Relaxed surfaces of Ba4Y2Cu6NiO15 (Amm2)

Miller indices refer to the conventional cell with roughly a = 3.9 Å, b = 3.9 Å, c = 50.9 Å. A slab's termination, or an adsorbate's site, needn't be the most stable one. Unless it was free, the lattice is the bulk crystal's, which may come from another functional.

A (001) slab with H added as an adsorbate (8 Ba, 12 Cu, 1 H, 2 Ni, 30 O and 4 Y atoms, net moment 0.3 μB), relaxed in RPBE with the first 42 atoms held:
57
Lattice="5.5388 0 0 -0.0315 5.5387 0 0 0 39.6256" pbc="T T F"
Ba 2.743 2.758 6.898
O 5.509 2.755 6.874
O 2.724 5.525 6.874
Ba 5.496 5.528 6.898
O 1.372 1.38 8.814
Cu 5.509 2.755 8.846
O 4.126 4.149 8.814
Cu 2.724 5.525 8.846
O 5.493 2.739 10.759
O 2.708 5.509 10.758
Ba 2.751 2.767 11.039
Ba 5.505 5.536 11.039
Cu 5.522 2.768 13.19
Cu 2.737 5.538 13.192
O 1.379 1.386 13.501
O 4.145 1.383 13.481
O 1.361 4.154 13.481
O 4.131 4.156 13.501
Y 0.001 0.001 14.868
Y 2.754 2.77 14.868
O 4.154 1.392 16.342
O 1.356 4.149 16.342
O 1.371 1.393 16.377
O 4.139 4.148 16.377
Ni -0.015 2.771 16.72
Ni 2.771 0.001 16.757
Ba 0.001 0.001 18.647
Ba 2.755 2.771 18.647
O 2.771 0.001 18.774
O -0.014 2.771 18.775
Cu 2.771 0.001 20.699
Cu -0.014 2.771 20.699
O 4.149 1.388 20.852
O 1.361 4.154 20.852
O 2.771 0.001 22.622
O -0.014 2.771 22.625
Cu 4.148 1.386 22.774
Cu 1.362 4.155 22.774
O 4.147 1.385 24.638
O 1.363 4.156 24.638
Ba 1.378 1.386 24.965
Ba 4.132 4.155 24.965
Cu 4.124 1.365 27.131
Cu 1.382 4.178 27.132
O 0.023 0.024 27.238
O 2.731 2.748 27.238
O 5.505 2.789 27.328
O 2.745 5.533 27.648
Y 1.302 1.46 28.807
Y 4.205 4.082 28.771
O 5.404 0.027 30.104
O 2.728 2.906 30.103
O -0.012 2.768 30.182
Cu 4.116 1.491 30.516
Cu 1.257 4.185 30.516
O 2.516 0.254 30.792
H 2.005 0.761 31.447

A (001) slab with H added as an adsorbate (8 Ba, 12 Cu, 1 H, 2 Ni, 30 O and 4 Y atoms, net moment 0.3 μB), relaxed in RPBE with the first 42 atoms held:
57
Lattice="5.5388 0 0 -0.0315 5.5387 0 0 0 39.6256" pbc="T T F"
Ba 2.743 2.758 6.898
O 5.509 2.755 6.874
O 2.724 5.525 6.874
Ba 5.496 5.528 6.898
O 1.372 1.38 8.814
Cu 5.509 2.755 8.846
O 4.126 4.149 8.814
Cu 2.724 5.525 8.846
O 5.493 2.739 10.759
O 2.708 5.509 10.758
Ba 2.751 2.767 11.039
Ba 5.505 5.536 11.039
Cu 5.522 2.768 13.19
Cu 2.737 5.538 13.192
O 1.379 1.386 13.501
O 4.145 1.383 13.481
O 1.361 4.154 13.481
O 4.131 4.156 13.501
Y 0.001 0.001 14.868
Y 2.754 2.77 14.868
O 4.154 1.392 16.342
O 1.356 4.149 16.342
O 1.371 1.393 16.377
O 4.139 4.148 16.377
Ni -0.015 2.771 16.72
Ni 2.771 0.001 16.757
Ba 0.001 0.001 18.647
Ba 2.755 2.771 18.647
O 2.771 0.001 18.774
O -0.014 2.771 18.775
Cu 2.771 0.001 20.699
Cu -0.014 2.771 20.699
O 4.149 1.388 20.852
O 1.361 4.154 20.852
O 2.771 0.001 22.622
O -0.014 2.771 22.625
Cu 4.148 1.386 22.774
Cu 1.362 4.155 22.774
O 4.147 1.385 24.638
O 1.363 4.156 24.638
Ba 1.378 1.386 24.965
Ba 4.132 4.155 24.965
Cu 4.129 1.367 27.121
Cu 1.38 4.173 27.121
O 0.001 0.001 27.216
O 2.755 2.77 27.216
O -0.015 2.77 27.336
O 2.77 0.001 27.635
Y 1.314 1.449 28.799
Y 4.195 4.092 28.799
O 0.001 0.001 30.076
O 2.754 2.77 30.076
O -0.015 2.77 30.161
Cu 4.191 1.43 30.451
Cu 1.318 4.11 30.451
O 2.77 0.001 30.7
H 2.77 0.001 31.673

A (001) slab (8 Ba, 12 Cu, 2 Ni, 30 O and 4 Y atoms, net moment 0.3 μB), relaxed in RPBE with the first 42 atoms held:
56
Lattice="5.5388 0 0 -0.0315 5.5387 0 0 0 39.6256" pbc="T T F"
Ba 2.743 2.758 6.898
O 5.509 2.755 6.874
O 2.724 5.525 6.874
Ba 5.496 5.528 6.898
O 1.372 1.38 8.814
Cu 5.509 2.755 8.846
O 4.126 4.149 8.814
Cu 2.724 5.525 8.846
O 5.493 2.739 10.759
O 2.708 5.509 10.758
Ba 2.751 2.767 11.039
Ba 5.505 5.536 11.039
Cu 5.522 2.768 13.19
Cu 2.737 5.538 13.192
O 1.379 1.386 13.501
O 4.145 1.383 13.481
O 1.361 4.154 13.481
O 4.131 4.156 13.501
Y 0.001 0.001 14.868
Y 2.754 2.77 14.868
O 4.154 1.392 16.342
O 1.356 4.149 16.342
O 1.371 1.393 16.377
O 4.139 4.148 16.377
Ni -0.015 2.771 16.72
Ni 2.771 0.001 16.757
Ba 0.001 0.001 18.647
Ba 2.755 2.771 18.647
O 2.771 0.001 18.774
O -0.014 2.771 18.775
Cu 2.771 0.001 20.699
Cu -0.014 2.771 20.699
O 4.149 1.388 20.852
O 1.361 4.154 20.852
O 2.771 0.001 22.622
O -0.014 2.771 22.625
Cu 4.148 1.386 22.774
Cu 1.362 4.155 22.774
O 4.147 1.385 24.638
O 1.363 4.156 24.638
Ba 1.378 1.386 24.965
Ba 4.132 4.155 24.965
Cu 4.14 1.394 26.999
Cu 1.354 4.163 26.999
O 0.008 0.024 27.227
O 2.732 2.764 27.227
O 5.499 2.795 27.258
O 2.745 5.535 27.26
Y 1.364 1.4 28.821
Y 4.116 4.171 28.823
O 2.752 0.02 30.102
O 5.52 0.015 30.092
O 2.741 2.79 30.092
O 5.512 2.783 30.098
Cu 4.132 1.402 30.449
Cu 1.346 4.17 30.449

A (001) slab (8 Ba, 12 Cu, 2 Ni, 30 O and 4 Y atoms), relaxed in r2SCAN with the first 26 atoms held:
56
Lattice="5.452 0 0 -0.0251 5.4519 0 0 0 38.8354" pbc="T T F"
Ba 0 0 6.828
Ba 2.713 2.726 6.828
O 5.439 2.725 6.827
O 2.7 5.451 6.827
O 1.357 1.363 8.716
Cu 5.439 2.725 8.748
O 4.07 4.089 8.716
Cu 2.7 5.451 8.748
O 5.439 2.725 10.614
O 2.7 5.451 10.614
Ba 2.713 2.725 10.869
Ba 5.426 5.451 10.869
Cu 2.725 -0.001 12.876
Cu -0.013 2.725 12.876
O 4.082 1.362 13.14
O 1.344 4.088 13.14
O 1.356 1.362 13.168
O 4.07 4.088 13.168
Y 0 0 14.539
Y 2.713 2.726 14.539
O 1.358 1.364 16.004
O 4.084 1.364 15.971
O 1.345 4.09 15.971
O 4.071 4.09 16.004
Ni 2.727 0.001 16.357
Ni -0.012 2.727 16.357
Ba 0.001 0.001 18.22
Ba 2.715 2.727 18.22
O 2.727 0.001 18.325
O -0.011 2.727 18.325
Cu 2.727 0.001 20.211
Cu -0.011 2.727 20.211
O 4.084 1.364 20.367
O 1.345 4.09 20.367
O 2.727 0.001 22.1
O -0.011 2.727 22.1
Cu 4.084 1.364 22.243
Cu 1.346 4.09 22.243
O 4.084 1.364 24.057
O 1.345 4.09 24.057
Ba 1.358 1.364 24.372
Ba 4.072 4.09 24.372
Cu 4.085 1.365 26.327
Cu 1.346 4.091 26.327
O 0.002 0.002 26.531
O 2.715 2.728 26.531
O 2.728 0.002 26.553
O -0.011 2.728 26.553
Y 1.359 1.365 28.095
Y 4.072 4.091 28.095
O 0.002 0.002 29.361
O 2.728 0.002 29.363
O -0.01 2.728 29.363
O 2.716 2.728 29.361
Cu 4.085 1.365 29.667
Cu 1.346 4.091 29.667

A (001) slab (8 Ba, 12 Cu, 2 Ni, 30 O and 4 Y atoms), relaxed in r2SCAN with the first 30 atoms held:
56
Lattice="5.452 0 0 -0.0251 5.4519 0 0 0 38.8354" pbc="T T F"
Cu 4.084 1.364 6.699
Cu 1.345 4.09 6.699
O 0.001 0.001 7.006
O 2.727 0.001 7.003
O -0.011 2.727 7.003
O 2.714 2.727 7.006
Y 1.358 1.364 8.273
Y 4.071 4.09 8.273
O 0.001 0.001 9.832
O 2.727 0.001 9.808
O -0.012 2.727 9.808
O 2.714 2.727 9.832
Cu 4.084 1.364 10.043
Cu 1.345 4.09 10.043
Ba 1.357 1.364 12.008
Ba 4.071 4.09 12.008
O 4.083 1.363 12.274
O 1.344 4.089 12.274
Cu 4.084 1.364 14.098
Cu 1.345 4.09 14.098
O 2.727 0.001 14.228
O -0.012 2.727 14.228
O 4.084 1.364 15.971
O 1.345 4.09 15.971
Cu 2.727 0.001 16.123
Cu -0.011 2.727 16.123
O 2.727 0.001 18.01
O -0.011 2.727 18.01
Ba 0.001 0.001 18.115
Ba 2.715 2.727 18.115
Ni 2.726 0 19.982
Ni -0.013 2.726 19.982
O 1.356 1.362 20.341
O 4.069 4.088 20.341
O 4.082 1.363 20.372
O 1.344 4.089 20.372
Y 2.712 2.724 21.782
Y 5.425 5.45 21.782
O 1.355 1.361 23.183
O 4.08 1.36 23.209
O 1.341 4.086 23.209
O 4.068 4.087 23.183
Cu 5.437 2.723 23.432
Cu 2.698 5.449 23.432
Ba 2.709 2.721 25.436
Ba 5.422 5.447 25.436
O 5.435 2.721 25.784
O 2.696 5.447 25.784
Cu 5.433 2.72 27.629
Cu 2.695 5.446 27.629
O 1.35 1.356 27.658
O 4.063 4.082 27.658
Ba 2.706 2.719 29.535
O 5.432 2.719 29.543
O 2.694 5.445 29.543
Ba 5.42 5.445 29.535

A (001) slab with O added as an adsorbate (16 Ba, 24 Cu, 4 Ni, 61 O and 8 Y atoms, net moment 0.4 μB), relaxed in r2SCAN with the first 60 atoms held:
113
Lattice="5.4269 5.4519 0 -5.4771 5.4519 0 0 0 38.8354" pbc="T T F"
Cu -1.368 1.364 6.699
Cu -4.107 4.09 6.699
Cu 1.345 4.09 6.699
Cu -1.393 6.816 6.699
O 0.001 0.001 7.006
O -2.738 2.727 7.006
O -0.011 2.727 7.003
O 2.714 2.727 7.006
O -2.75 5.453 7.003
O -0.024 5.453 7.006
O 2.702 5.453 7.003
O -0.037 8.179 7.003
Y 1.358 1.364 8.273
Y -1.381 4.09 8.273
Y 4.071 4.09 8.273
Y 1.333 6.816 8.273
O 0.001 0.001 9.832
O -2.738 2.727 9.832
O -0.012 2.727 9.808
O 2.714 2.727 9.832
O -2.75 5.453 9.808
O -0.024 5.453 9.832
O 2.702 5.453 9.808
O -0.037 8.179 9.808
Cu -1.368 1.364 10.043
Cu -4.107 4.09 10.043
Cu 1.345 4.09 10.043
Cu -1.393 6.816 10.043
Ba 1.357 1.364 12.008
Ba -1.381 4.09 12.008
Ba 4.071 4.09 12.008
Ba 1.332 6.816 12.008
O -1.369 1.363 12.274
O -4.108 4.089 12.274
O 1.344 4.089 12.274
O -1.394 6.815 12.274
Cu -1.368 1.364 14.098
Cu -4.107 4.09 14.098
Cu 1.345 4.09 14.098
Cu -1.393 6.816 14.098
O -0.012 2.727 14.228
O -2.75 5.453 14.228
O 2.702 5.453 14.228
O -0.037 8.179 14.228
O -1.368 1.364 15.971
O -4.107 4.09 15.971
O 1.345 4.09 15.971
O -1.393 6.816 15.971
Cu -0.011 2.727 16.123
Cu -2.75 5.453 16.123
Cu 2.702 5.453 16.123
Cu -0.037 8.179 16.123
O -0.011 2.727 18.01
O -2.75 5.453 18.01
O 2.702 5.453 18.01
O -0.037 8.179 18.01
Ba 0.001 0.001 18.115
Ba -2.737 2.727 18.115
Ba 2.715 2.727 18.115
Ba -0.024 5.453 18.115
Ni -0.011 2.728 19.981
Ni -2.75 5.454 19.98
Ni 2.702 5.454 19.98
Ni -0.037 8.18 19.983
O 1.357 1.366 20.34
O -1.38 4.09 20.337
O 4.072 4.091 20.339
O 1.332 6.817 20.34
O -1.367 1.366 20.37
O -4.107 4.09 20.371
O 1.345 4.09 20.37
O -1.393 6.818 20.371
Y 0.001 0.004 21.784
Y -2.736 2.728 21.783
Y 2.713 2.728 21.784
Y -0.024 5.453 21.783
O -1.37 1.363 23.204
O -4.107 4.091 23.208
O -1.382 4.092 23.175
O 1.347 4.093 23.203
O -4.118 6.816 23.183
O -1.393 6.817 23.208
O 1.333 6.818 23.185
O -1.405 9.541 23.18
Cu -2.749 5.453 23.434
Cu 2.704 5.453 23.433
Cu -0.037 8.181 23.431
Cu -0.012 2.73 23.45
Ba -5.471 5.448 25.442
Ba -0.02 5.47 25.44
Ba -2.755 8.177 25.441
Ba 2.673 8.175 25.438
O -0.024 2.746 25.696
O -2.739 5.447 25.777
O 2.719 5.441 25.771
O -0.039 8.186 25.775
Cu -0.039 2.742 27.532
O 1.327 1.377 27.636
Cu 2.708 5.442 27.62
Cu -2.763 5.462 27.628
O 1.34 6.8 27.622
Cu -0.022 8.167 27.623
O -1.381 4.093 27.706
O -1.395 9.53 27.676
O 0.164 2.559 29.508
O 2.705 5.44 29.518
O -2.781 5.48 29.512
O -0.013 8.16 29.542
Ba -0.017 5.457 29.594
Ba -2.697 8.181 29.596
Ba 2.687 8.167 29.588
Ba -0.054 10.848 29.6
O -0.402 3.109 30.75

A (001) slab with O added as an adsorbate (16 Ba, 24 Cu, 4 Ni, 61 O and 8 Y atoms, net moment 0.5 μB), relaxed in r2SCAN with the first 52 atoms held:
113
Lattice="5.4269 5.4519 0 -5.4771 5.4519 0 0 0 38.8354" pbc="T T F"
Ba 0 0 6.828
Ba -2.739 2.726 6.828
O -0.013 2.725 6.827
Ba 2.713 2.726 6.828
O -2.752 5.451 6.827
Ba -0.025 5.452 6.828
O 2.7 5.451 6.827
O -0.038 8.177 6.827
O 1.357 1.363 8.716
Cu -0.013 2.725 8.748
O -1.382 4.089 8.716
O 4.07 4.089 8.716
Cu -2.752 5.451 8.748
Cu 2.7 5.451 8.748
O 1.332 6.815 8.716
Cu -0.038 8.177 8.748
O -0.013 2.725 10.614
O -2.752 5.451 10.614
O 2.7 5.451 10.614
O -0.038 8.177 10.614
Ba 2.713 2.725 10.869
Ba -0.026 5.451 10.869
Ba 5.426 5.451 10.869
Ba 2.688 8.177 10.869
Cu -0.013 2.725 12.876
Cu -2.752 5.451 12.876
Cu 2.7 5.451 12.876
Cu -0.038 8.177 12.876
O -1.37 1.362 13.14
O -4.108 4.088 13.14
O 1.344 4.088 13.14
O -1.395 6.814 13.14
O 1.356 1.362 13.168
O -1.382 4.088 13.168
O 4.07 4.088 13.168
O 1.331 6.814 13.168
Y 0 0 14.539
Y -2.739 2.726 14.539
Y 2.713 2.726 14.539
Y -0.025 5.452 14.539
O -1.368 1.364 15.971
O 1.358 1.364 16.004
O -4.107 4.09 15.971
O -1.381 4.09 16.004
O 1.345 4.09 15.971
O 4.071 4.09 16.004
O -1.393 6.816 15.971
O 1.333 6.816 16.004
Ni -0.012 2.727 16.357
Ni -2.75 5.453 16.357
Ni 2.702 5.453 16.357
Ni -0.037 8.179 16.357
Ba 0.001 0 18.219
Ba -2.737 2.726 18.221
Ba 2.715 2.727 18.219
Ba -0.023 5.452 18.221
O -0.012 2.727 18.326
O -2.75 5.452 18.325
O 2.701 5.453 18.326
O -0.036 8.178 18.325
Cu -0.008 2.723 20.211
Cu 2.705 5.449 20.213
Cu -2.75 5.453 20.21
Cu -0.037 8.179 20.211
O -1.363 1.358 20.369
O -4.108 4.091 20.366
O 1.35 4.084 20.368
O -1.394 6.816 20.365
O -0.002 2.716 22.102
O 2.712 5.442 22.104
O -2.75 5.452 22.1
O -0.036 8.178 22.103
Cu -1.349 1.344 22.244
Cu -4.114 4.096 22.241
Cu 1.359 4.075 22.245
Cu -1.395 6.816 22.242
O -1.343 1.336 24.061
O -4.116 4.097 24.057
O 1.36 4.072 24.062
O -1.393 6.812 24.058
Ba -1.381 4.075 24.349
Ba 1.346 6.815 24.348
Ba -4.111 6.805 24.37
Ba -1.396 9.532 24.369
Cu 1.354 4.08 26.313
Cu -1.385 6.806 26.312
Cu -1.354 1.348 26.364
Cu -4.104 4.086 26.36
O -2.729 2.716 26.481
O -0.016 5.443 26.493
O -2.749 5.454 26.549
O -0.04 8.177 26.549
O 0.009 2.71 26.571
O 2.717 5.431 26.571
O -2.754 8.168 26.569
O -5.467 5.443 26.697
Y -1.35 4.093 28.027
Y 1.327 6.783 28.027
Y -4.072 6.854 28.077
Y -1.446 9.492 28.077
O -2.734 2.721 29.255
O -2.718 5.438 29.349
O -0.014 5.441 29.324
O -0.024 8.145 29.349
O -0.033 2.728 29.397
O 2.712 2.727 29.391
O -5.327 5.302 29.421
O 2.698 5.472 29.397
Cu -4.019 4 29.646
Cu 1.338 4.094 29.67
Cu -1.373 6.794 29.651
Cu -1.529 1.522 29.949
O -0.349 0.346 30.648

A (001) slab (16 Ba, 24 Cu, 4 Ni, 60 O and 8 Y atoms, net moment 0.2 μB), relaxed in r2SCAN with the first 52 atoms held:
112
Lattice="5.4269 5.4519 0 -5.4771 5.4519 0 0 0 38.8354" pbc="T T F"
Ba 0 0 6.828
Ba -2.739 2.726 6.828
O -0.013 2.725 6.827
Ba 2.713 2.726 6.828
O -2.752 5.451 6.827
Ba -0.025 5.452 6.828
O 2.7 5.451 6.827
O -0.038 8.177 6.827
O 1.357 1.363 8.716
Cu -0.013 2.725 8.748
O -1.382 4.089 8.716
O 4.07 4.089 8.716
Cu -2.752 5.451 8.748
Cu 2.7 5.451 8.748
O 1.332 6.815 8.716
Cu -0.038 8.177 8.748
O -0.013 2.725 10.614
O -2.752 5.451 10.614
O 2.7 5.451 10.614
O -0.038 8.177 10.614
Ba 2.713 2.725 10.869
Ba -0.026 5.451 10.869
Ba 5.426 5.451 10.869
Ba 2.688 8.177 10.869
Cu -0.013 2.725 12.876
Cu -2.752 5.451 12.876
Cu 2.7 5.451 12.876
Cu -0.038 8.177 12.876
O -1.37 1.362 13.14
O -4.108 4.088 13.14
O 1.344 4.088 13.14
O -1.395 6.814 13.14
O 1.356 1.362 13.168
O -1.382 4.088 13.168
O 4.07 4.088 13.168
O 1.331 6.814 13.168
Y 0 0 14.539
Y -2.739 2.726 14.539
Y 2.713 2.726 14.539
Y -0.025 5.452 14.539
O -1.368 1.364 15.971
O 1.358 1.364 16.004
O -4.107 4.09 15.971
O -1.381 4.09 16.004
O 1.345 4.09 15.971
O 4.071 4.09 16.004
O -1.393 6.816 15.971
O 1.333 6.816 16.004
Ni -0.012 2.727 16.357
Ni -2.75 5.453 16.357
Ni 2.702 5.453 16.357
Ni -0.037 8.179 16.357
Ba 0 0.002 18.22
Ba -2.738 2.728 18.22
Ba 2.714 2.728 18.22
Ba -0.025 5.454 18.22
O -0.012 2.728 18.325
O -2.75 5.454 18.325
O 2.701 5.454 18.325
O -0.037 8.179 18.326
Cu -0.013 2.729 20.21
Cu -2.754 5.458 20.21
Cu 2.701 5.455 20.211
Cu -0.041 8.183 20.21
O -1.369 1.366 20.368
O -4.112 4.095 20.368
O 1.344 4.091 20.368
O -1.398 6.821 20.368
O -0.017 2.733 22.098
O -2.757 5.46 22.098
O 2.696 5.459 22.099
O -0.043 8.186 22.099
Cu -1.374 1.37 22.246
Cu -4.113 4.096 22.245
Cu 1.339 4.096 22.245
Cu -1.399 6.822 22.246
O -1.377 1.372 24.059
O -4.116 4.097 24.057
O 1.335 4.098 24.058
O -1.402 6.823 24.059
Ba 1.349 1.372 24.38
Ba -1.39 4.098 24.38
Ba 4.063 4.098 24.38
Ba 1.324 6.824 24.379
Cu -1.377 1.373 26.329
Cu -4.116 4.099 26.333
Cu 1.336 4.099 26.331
Cu -1.402 6.825 26.327
O -0.007 0.01 26.531
O -2.747 2.737 26.534
O 2.705 2.737 26.531
O -0.033 5.462 26.533
O -0.021 2.737 26.554
O -2.76 5.462 26.554
O 2.692 5.462 26.554
O -0.045 8.189 26.554
Y 1.349 1.373 28.092
Y -1.39 4.099 28.093
Y 4.062 4.099 28.092
Y 1.324 6.825 28.093
O -0.007 0.009 29.358
O -2.751 2.741 29.358
O -0.019 2.738 29.362
O 2.703 2.739 29.359
O -2.763 5.46 29.358
O -0.032 5.461 29.361
O 2.691 5.461 29.362
O -0.043 8.192 29.358
Cu -1.378 1.374 29.673
Cu -4.117 4.1 29.66
Cu 1.335 4.1 29.662
Cu -1.403 6.826 29.675

A (001) slab with O2H added as an adsorbate (16 Ba, 24 Cu, 1 H, 4 Ni, 62 O and 8 Y atoms), relaxed in r2SCAN with the first 60 atoms held:
115
Lattice="5.4269 5.4519 0 -5.4771 5.4519 0 0 0 38.8354" pbc="T T F"
Cu -1.368 1.364 6.699
Cu -4.107 4.09 6.699
Cu 1.345 4.09 6.699
Cu -1.393 6.816 6.699
O 0.001 0.001 7.006
O -2.738 2.727 7.006
O -0.011 2.727 7.003
O 2.714 2.727 7.006
O -2.75 5.453 7.003
O -0.024 5.453 7.006
O 2.702 5.453 7.003
O -0.037 8.179 7.003
Y 1.358 1.364 8.273
Y -1.381 4.09 8.273
Y 4.071 4.09 8.273
Y 1.333 6.816 8.273
O 0.001 0.001 9.832
O -2.738 2.727 9.832
O -0.012 2.727 9.808
O 2.714 2.727 9.832
O -2.75 5.453 9.808
O -0.024 5.453 9.832
O 2.702 5.453 9.808
O -0.037 8.179 9.808
Cu -1.368 1.364 10.043
Cu -4.107 4.09 10.043
Cu 1.345 4.09 10.043
Cu -1.393 6.816 10.043
Ba 1.357 1.364 12.008
Ba -1.381 4.09 12.008
Ba 4.071 4.09 12.008
Ba 1.332 6.816 12.008
O -1.369 1.363 12.274
O -4.108 4.089 12.274
O 1.344 4.089 12.274
O -1.394 6.815 12.274
Cu -1.368 1.364 14.098
Cu -4.107 4.09 14.098
Cu 1.345 4.09 14.098
Cu -1.393 6.816 14.098
O -0.012 2.727 14.228
O -2.75 5.453 14.228
O 2.702 5.453 14.228
O -0.037 8.179 14.228
O -1.368 1.364 15.971
O -4.107 4.09 15.971
O 1.345 4.09 15.971
O -1.393 6.816 15.971
Cu -0.011 2.727 16.123
Cu -2.75 5.453 16.123
Cu 2.702 5.453 16.123
Cu -0.037 8.179 16.123
O -0.011 2.727 18.01
O -2.75 5.453 18.01
O 2.702 5.453 18.01
O -0.037 8.179 18.01
Ba 0.001 0.001 18.115
Ba -2.737 2.727 18.115
Ba 2.715 2.727 18.115
Ba -0.024 5.453 18.115
Ni -0.012 2.727 19.98
Ni -2.75 5.453 19.98
Ni 2.702 5.453 19.981
Ni -0.036 8.179 19.98
O 1.358 1.364 20.337
O -1.381 4.091 20.335
O 4.072 4.09 20.336
O 1.333 6.816 20.336
O -1.368 1.364 20.37
O -4.107 4.09 20.368
O 1.345 4.09 20.369
O -1.393 6.816 20.366
Y -2.738 2.728 21.79
Y -5.475 5.452 21.789
Y -0.025 5.454 21.786
Y -2.761 8.178 21.786
O -1.368 1.364 23.204
O 1.357 1.366 23.177
O -4.106 4.091 23.2
O -1.38 4.089 23.173
O 1.346 4.09 23.205
O 4.07 4.092 23.174
O -1.394 6.816 23.197
O 1.335 6.814 23.176
Cu -0.013 2.727 23.446
Cu -2.749 5.453 23.449
Cu 2.703 5.454 23.445
Cu -0.036 8.179 23.454
Ba 2.708 2.732 25.441
Ba -0.017 5.449 25.444
Ba 0.003 0.004 25.459
Ba -2.738 2.726 25.462
O -2.742 5.446 25.721
O -0.036 8.181 25.718
O -0.024 2.732 25.751
O 2.711 5.456 25.751
O 1.362 1.374 27.606
Cu -0.018 2.725 27.6
Cu -2.721 5.488 27.559
Cu 2.708 5.458 27.598
O 1.3 6.776 27.623
Cu -0.061 8.148 27.563
O -1.416 9.529 27.628
O -1.378 4.097 27.657
O -2.664 5.591 29.412
O -0.104 8.104 29.402
O 0.005 2.723 29.467
O 2.713 5.462 29.476
Ba 2.716 2.767 29.593
Ba -0.004 5.438 29.614
Ba 2.653 8.178 29.715
Ba -0.01 10.861 29.68
H -2.681 5.234 30.888
O -4.034 4.093 31.552
O -2.783 4.788 31.793

A (001) slab with O2H added as an adsorbate (16 Ba, 24 Cu, 1 H, 4 Ni, 62 O and 8 Y atoms, net moment 2.2 μB), relaxed in r2SCAN with the first 60 atoms held:
115
Lattice="5.4269 5.4519 0 -5.4771 5.4519 0 0 0 38.8354" pbc="T T F"
Cu -1.368 1.364 6.699
Cu -4.107 4.09 6.699
Cu 1.345 4.09 6.699
Cu -1.393 6.816 6.699
O 0.001 0.001 7.006
O -2.738 2.727 7.006
O -0.011 2.727 7.003
O 2.714 2.727 7.006
O -2.75 5.453 7.003
O -0.024 5.453 7.006
O 2.702 5.453 7.003
O -0.037 8.179 7.003
Y 1.358 1.364 8.273
Y -1.381 4.09 8.273
Y 4.071 4.09 8.273
Y 1.333 6.816 8.273
O 0.001 0.001 9.832
O -2.738 2.727 9.832
O -0.012 2.727 9.808
O 2.714 2.727 9.832
O -2.75 5.453 9.808
O -0.024 5.453 9.832
O 2.702 5.453 9.808
O -0.037 8.179 9.808
Cu -1.368 1.364 10.043
Cu -4.107 4.09 10.043
Cu 1.345 4.09 10.043
Cu -1.393 6.816 10.043
Ba 1.357 1.364 12.008
Ba -1.381 4.09 12.008
Ba 4.071 4.09 12.008
Ba 1.332 6.816 12.008
O -1.369 1.363 12.274
O -4.108 4.089 12.274
O 1.344 4.089 12.274
O -1.394 6.815 12.274
Cu -1.368 1.364 14.098
Cu -4.107 4.09 14.098
Cu 1.345 4.09 14.098
Cu -1.393 6.816 14.098
O -0.012 2.727 14.228
O -2.75 5.453 14.228
O 2.702 5.453 14.228
O -0.037 8.179 14.228
O -1.368 1.364 15.971
O -4.107 4.09 15.971
O 1.345 4.09 15.971
O -1.393 6.816 15.971
Cu -0.011 2.727 16.123
Cu -2.75 5.453 16.123
Cu 2.702 5.453 16.123
Cu -0.037 8.179 16.123
O -0.011 2.727 18.01
O -2.75 5.453 18.01
O 2.702 5.453 18.01
O -0.037 8.179 18.01
Ba 0.001 0.001 18.115
Ba -2.737 2.727 18.115
Ba 2.715 2.727 18.115
Ba -0.024 5.453 18.115
Ni -2.751 5.454 19.946
Ni 2.701 5.454 19.946
Ni -0.013 2.727 20.059
Ni -0.037 8.18 20.059
O 1.326 1.396 20.338
O -1.35 4.059 20.338
O 1.302 6.847 20.34
O -1.376 9.512 20.341
O -1.341 1.392 20.372
O 1.316 4.064 20.37
O -1.368 6.843 20.374
O 1.292 9.517 20.375
Y -0.001 0.005 21.797
Y -2.737 2.728 21.796
Y 2.711 2.729 21.793
Y -0.025 5.452 21.794
O -4.109 4.092 23.211
O -1.388 4.096 23.174
O 1.346 4.095 23.201
O 4.069 4.093 23.182
O -4.118 6.815 23.177
O -1.396 6.819 23.212
O 1.329 6.819 23.181
O 4.053 6.816 23.203
Cu -0.038 8.182 23.443
Cu -0.015 2.73 23.459
Cu -2.753 5.454 23.451
Cu 2.699 5.456 23.451
Ba -2.756 8.181 25.445
Ba -0.029 5.467 25.454
Ba 5.424 5.452 25.465
Ba 2.68 8.179 25.467
O -0.023 2.736 25.689
O -2.752 5.445 25.748
O 2.7 5.46 25.741
O -0.033 8.19 25.777
Cu 0.01 2.753 27.529
O 1.37 1.38 27.594
O -1.375 4.103 27.635
O 4.057 4.084 27.643
Cu 2.671 5.436 27.586
Cu -2.758 5.45 27.594
O 1.279 6.771 27.647
Cu -0.033 8.185 27.629
O 0.071 2.79 29.348
O 2.638 5.395 29.428
O -2.763 5.474 29.465
O -0.04 8.185 29.5
Ba -0.048 5.42 29.632
Ba -2.753 8.185 29.579
Ba -0.048 0.095 29.709
Ba -2.696 2.693 29.735
O -1.378 1.457 31.645
O -0.981 2.827 32.052
H -1.288 2.816 32.964
